Relaxed crystal structures

BAsO3 (R3c), relaxed in r2SCAN+rVV10:
{"group": "R3c", "cell": {"a": 4.739, "c": 19.89}, "sites": [["B", "6a", 0, 0, 0], ["As", "6a", 0, 0, 0.2112], ["O", "18b", 0.3116, 0.0508, -0.0022]]}

As2O3 (Fdd2), relaxed in r2SCAN+rVV10:
{"group": "Fdd2", "cell": {"a": 15.548, "b": 5.714, "c": 7.465}, "sites": [["As", "16b", 0.057, 0.2352, 0.8913], ["O", "8a", 0, 0, -0.0045], ["O", "16b", 0.0891, 0.3497, 0.1054]]}

As2O3 (C2), relaxed in r2SCAN+rVV10:
{"group": "C2", "cell": {"a": 8.395, "b": 4.464, "c": 5.219, "beta": 122.46}, "sites": [["As", "4c", 0.2197, 0, 0.1868], ["O", "2a", 0, 0.1994, 0], ["O", "4c", 0.1514, 0.7976, 0.8418]]}

As2O3 (Fdd2), relaxed in r2SCAN+rVV10:
{"group": "Fdd2", "cell": {"a": 33.039, "b": 8.7, "c": 4.43}, "sites": [["As", "16b", 0.0275, 0.1746, 0], ["As", "16b", 0.0954, 0.3575, 0.6318], ["O", "16b", 0.0176, 0.2193, 0.3882], ["O", "16b", 0.0636, 0.3248, -0.0456], ["O", "16b", 0.11, 0.1599, 0.5949]]}

As2O3 (Cc), relaxed in r2SCAN+rVV10:
{"group": "Cc", "cell": {"a": 4.477, "b": 33.095, "c": 4.605, "beta": 111.22}, "sites": [["As", "4a", 0.174, 0.9048, 0.348], ["As", "4a", 0.79, 0.8513, 0.6589], ["As", "4a", 0.6385, 0.9682, 0.8307], ["As", "4a", 0.9745, 0.779, 0.2832], ["O", "4a", 0.8069, 0.8913, 0.3951], ["O", "4a", 0.3781, 0.8623, 0.5876], ["O", "4a", 0.2662, 0.9431, 0.6439], ["O", "4a", 0.5337, 0.9823, 0.1576], ["O", "4a", 0.7035, 0.8104, 0.3915], ["O", "4a", 0.1891, 0.762, 0.6732]]}
